Relaxed structures from a DFT study of these cases:
- Pt in place of one Ru atom 0.2 Å below the Ru/Si-terminated CsCl-type RuSi(110) surface
- Pt in place of one Ru atom 2.2 Å below the Ru/Si-terminated CsCl-type RuSi(110) surface
- Pt in place of one Ru atom 4.2 Å below the Ru/Si-terminated CsCl-type RuSi(110) surface

They can include metastable forms, forms that only their symmetry keeps from distorting, and reference structures, such as a clean host or a free molecule. Many lattices were held, and may come from another functional. Learned potentials proposed many of the starting structures, and made any amorphous part.

A slab (1 Pt, 35 Ru and 36 Si atoms), relaxed in rev-vdW-DF2 with the first 24 atoms held:
72
Lattice="8.7915 0 0 -2.9305 8.2887 0 0 0 23.9" pbc="T T F"
Ru 4.396 0 5.5
Si 1.954 0.691 5.5
Ru -0.488 1.381 5.5
Si 5.861 2.072 5.5
Ru 3.419 2.763 5.5
Si 0.977 3.454 5.5
Ru -1.465 4.144 5.5
Si 4.884 4.835 5.5
Ru 2.442 5.526 5.5
Si 0 6.216 5.5
Ru -2.442 6.907 5.5
Si 3.907 7.598 5.5
Si 0 0 7.572
Ru 6.349 0.691 7.572
Si 3.907 1.381 7.572
Ru 1.465 2.072 7.572
Si -0.977 2.763 7.572
Ru 5.373 3.454 7.572
Si 2.93 4.144 7.572
Ru 0.488 4.835 7.572
Si -1.954 5.526 7.572
Ru 4.396 6.216 7.572
Si 1.954 6.907 7.572
Ru -0.489 7.598 7.572
Ru 4.399 0.001 9.638
Si 1.953 0.693 9.642
Ru 8.3 1.38 9.634
Si 5.861 2.072 9.642
Ru 3.422 2.764 9.634
Si 0.977 3.452 9.642
Ru 7.323 4.144 9.638
Si 4.883 4.836 9.644
Ru 2.442 5.527 9.636
Si 0 6.217 9.632
Ru 6.349 6.906 9.636
Si 3.908 7.597 9.643
Si 0.001 0.003 11.727
Ru 6.357 0.695 11.715
Si 3.906 1.383 11.726
Ru 1.465 2.072 11.693
Si -0.976 2.762 11.726
Ru 5.364 3.45 11.716
Si 2.929 4.141 11.727
Ru 0.485 4.839 11.699
Si 6.835 5.525 11.731
Ru 4.395 6.217 11.712
Si 1.956 6.908 11.731
Ru -0.485 7.594 11.699
Ru -0.451 1.396 13.75
Ru 3.381 2.748 13.75
Ru 4.4 0.005 13.751
Si 1.97 0.651 13.786
Si 5.861 2.072 13.84
Si 0.96 3.493 13.785
Ru 7.322 4.14 13.751
Si 4.877 4.836 13.84
Ru 2.439 5.521 13.75
Si 0 6.216 13.844
Ru -2.44 6.912 13.75
Si 3.914 7.596 13.84
Ru 6.392 0.704 15.77
Pt 1.465 2.073 15.848
Ru 5.329 3.44 15.77
Ru 0.491 4.803 15.779
Ru 4.396 6.217 15.782
Ru -0.492 7.631 15.779
Si 6.827 5.516 15.941
Si 1.964 6.917 15.941
Si 3.963 1.35 15.972
Si 7.758 2.794 15.972
Si 2.94 4.187 15.973
Si 5.851 8.247 15.973

A slab (1 Pt, 35 Ru and 36 Si atoms), relaxed in rev-vdW-DF2 with the first 24 atoms held:
72
Lattice="8.7915 0 0 -2.9305 8.2887 0 0 0 23.9" pbc="T T F"
Ru 4.396 0 5.5
Si 1.954 0.691 5.5
Ru -0.488 1.381 5.5
Si 5.861 2.072 5.5
Ru 3.419 2.763 5.5
Si 0.977 3.454 5.5
Ru -1.465 4.144 5.5
Si 4.884 4.835 5.5
Ru 2.442 5.526 5.5
Si 0 6.216 5.5
Ru -2.442 6.907 5.5
Si 3.907 7.598 5.5
Si 0 0 7.572
Ru 6.349 0.691 7.572
Si 3.907 1.381 7.572
Ru 1.465 2.072 7.572
Si -0.977 2.763 7.572
Ru 5.373 3.454 7.572
Si 2.93 4.144 7.572
Ru 0.488 4.835 7.572
Si -1.954 5.526 7.572
Ru 4.396 6.216 7.572
Si 1.954 6.907 7.572
Ru -0.489 7.598 7.572
Ru 4.396 0 9.64
Si 1.957 0.692 9.644
Ru -0.483 1.378 9.629
Si 5.861 2.072 9.643
Ru 3.425 2.766 9.645
Si 0.978 3.455 9.643
Ru -1.465 4.145 9.634
Si 4.883 4.835 9.643
Ru 2.436 5.523 9.645
Si 0 6.217 9.643
Ru 6.343 6.912 9.63
Si 3.904 7.598 9.644
Si 0 0 11.743
Ru 6.355 0.696 11.708
Si 3.914 1.381 11.733
Ru 1.47 2.076 11.715
Si -0.959 2.722 11.671
Ru 5.397 3.463 11.717
Si 2.93 4.145 11.73
Ru 0.464 4.827 11.717
Si 6.82 5.567 11.672
Ru 4.39 6.214 11.715
Si 1.947 6.908 11.733
Ru -0.495 7.594 11.709
Ru 4.396 0.001 13.739
Ru -0.491 1.4 13.745
Ru 3.449 2.77 13.742
Pt -1.465 4.144 13.733
Ru 2.411 5.52 13.743
Ru 6.352 6.888 13.745
Si 1.957 0.691 13.85
Si 5.842 2.021 13.857
Si 1.039 3.432 13.853
Si 4.82 4.857 13.853
Si 0.018 6.269 13.857
Si 3.903 7.598 13.85
Ru 6.348 0.682 15.79
Ru 1.483 2.077 15.783
Ru 5.431 3.477 15.76
Ru 0.429 4.813 15.76
Ru 4.377 6.213 15.783
Ru -0.489 7.607 15.791
Si -0.001 0.001 15.992
Si 3.926 1.421 15.977
Si 2.93 4.145 15.976
Si 1.933 6.869 15.977
Si 7.849 2.654 16.097
Si -1.99 5.635 16.097

A slab (1 Pt, 35 Ru and 36 Si atoms), relaxed in rev-vdW-DF2 with the first 24 atoms held:
72
Lattice="8.7915 0 0 -2.9305 8.2887 0 0 0 23.9" pbc="T T F"
Ru 4.396 0 5.5
Si 1.954 0.691 5.5
Ru -0.488 1.381 5.5
Si 5.861 2.072 5.5
Ru 3.419 2.763 5.5
Si 0.977 3.454 5.5
Ru -1.465 4.144 5.5
Si 4.884 4.835 5.5
Ru 2.442 5.526 5.5
Si 0 6.216 5.5
Ru -2.442 6.907 5.5
Si 3.907 7.598 5.5
Si 0 0 7.572
Ru 6.349 0.691 7.572
Si 3.907 1.381 7.572
Ru 1.465 2.072 7.572
Si -0.977 2.763 7.572
Ru 5.373 3.454 7.572
Si 2.93 4.144 7.572
Ru 0.488 4.835 7.572
Si -1.954 5.526 7.572
Ru 4.396 6.216 7.572
Si 1.954 6.907 7.572
Ru -0.489 7.598 7.572
Si 1.937 0.732 9.586
Ru 8.301 1.379 9.645
Si 5.856 2.071 9.643
Ru 3.419 2.761 9.645
Ru -1.465 4.146 9.645
Si 4.889 4.836 9.643
Ru 2.445 5.529 9.645
Si 0.016 6.175 9.586
Si 3.907 7.598 9.642
Si 0.977 3.454 9.658
Ru -2.422 6.914 9.655
Ru 1.445 8.282 9.655
Si 8.723 0.024 11.743
Ru 6.331 0.691 11.708
Si 3.93 1.437 11.745
Ru 1.466 2.054 11.705
Si -0.973 2.766 11.745
Ru 5.372 3.454 11.714
Si 2.927 4.141 11.745
Ru 0.487 4.855 11.705
Si 6.815 5.47 11.745
Ru 4.414 6.217 11.709
Si 2.022 6.884 11.744
Pt -0.488 7.599 11.686
Ru -2.394 6.926 13.713
Ru 1.418 8.27 13.714
Ru -0.489 1.383 13.751
Ru 3.406 2.758 13.752
Ru -1.452 4.149 13.751
Ru 2.442 5.525 13.751
Si 1.937 0.732 13.935
Si 5.851 2.069 13.858
Si 0.977 3.453 13.88
Si 4.894 4.838 13.858
Si 0.017 6.176 13.935
Si 3.907 7.598 13.854
Ru 6.315 0.68 15.77
Ru 1.453 2.087 15.83
Ru 5.373 3.454 15.784
Ru 0.501 4.821 15.829
Ru 4.431 6.228 15.77
Ru -0.488 7.598 15.815
Si 8.78 0.021 15.988
Si 3.896 1.395 15.992
Si 7.798 2.75 16.009
Si 2.947 4.158 16.009
Si -1.943 5.513 15.991
Si 1.965 6.887 15.988
